Relaxed point defects in LiZr2Ta3N6 (P63/mcm)

Each is one defect in a periodic cell, named by the atoms that it adds and removes. Nearby atoms may have rearranged, and its site needn't be the most stable one. Unless it was free, the lattice is the bulk crystal's, which may come from another functional.

One interstitial H atom (HLi6N36Ta18Zr12), relaxed in r2SCAN with the lattice free:
73
Lattice="-7.9398 -4.584 0 7.9398 -4.584 0 0 0 10.6493" pbc="T T T"
N -0.889 -7.644 1.314
N -3.524 -6.115 1.325
N 1.773 -6.119 1.314
N -6.174 -4.582 1.325
N -0.879 -4.576 1.314
N 4.415 -4.587 1.325
N -3.527 -3.054 1.325
N 1.763 -3.059 1.325
N -0.884 -1.53 1.325
Ta 0.893 -7.694 2.655
Ta -1.813 -6.095 2.655
H 0.002 -6.113 2.655
Ta 3.522 -6.094 2.655
Ta -4.386 -4.58 2.655
Ta 0.924 -4.55 2.655
Ta 6.197 -4.588 2.655
Ta -1.775 -3.074 2.655
Ta 3.524 -3.08 2.655
Ta 0.867 -1.512 2.655
N -0.889 -7.644 3.996
N -3.524 -6.115 3.985
N 1.773 -6.119 3.996
N -6.174 -4.582 3.985
N -0.879 -4.576 3.996
N 4.415 -4.587 3.985
N -3.527 -3.054 3.985
N 1.763 -3.059 3.985
N -0.884 -1.53 3.985
Li -2.643 -4.583 5.318
Li 2.649 -4.588 5.318
Zr -5.278 -3.056 5.336
Zr 5.289 -3.069 5.336
Zr -0.006 -3.046 5.336
Zr -2.645 -1.529 5.318
Zr 2.648 -1.529 5.317
Li -0.001 0 5.318
Zr 0.002 -6.113 5.355
N 0.888 -7.643 6.653
N -1.766 -6.116 6.653
N 3.533 -6.114 6.653
N -4.409 -4.589 6.651
N 0.883 -4.581 6.653
N 6.175 -4.587 6.653
N -1.764 -3.054 6.653
N 3.527 -3.056 6.651
N 0.887 -1.527 6.651
Ta -0.87 -7.664 7.98
Ta -3.517 -6.093 7.98
Ta 1.78 -6.093 7.98
Ta -6.196 -4.586 7.98
Ta -0.905 -4.583 7.98
Ta 4.387 -4.586 7.98
Ta -3.514 -3.079 7.98
Ta 1.778 -3.076 7.98
Ta -0.869 -1.507 7.98
N 0.888 -7.643 9.306
N -1.766 -6.116 9.306
N 3.533 -6.114 9.306
N -4.409 -4.589 9.308
N 0.883 -4.581 9.306
N 6.175 -4.587 9.306
N -1.764 -3.054 9.306
N 3.527 -3.056 9.308
N 0.887 -1.527 9.308
Zr 0.002 -6.113 10.605
Li -2.643 -4.583 10.642
Li 2.649 -4.588 10.642
Zr -5.278 -3.056 10.624
Zr 5.289 -3.069 10.624
Zr -0.006 -3.046 10.624
Zr -2.645 -1.529 10.642
Zr 2.648 -1.529 10.643
Li -0.001 0 10.642
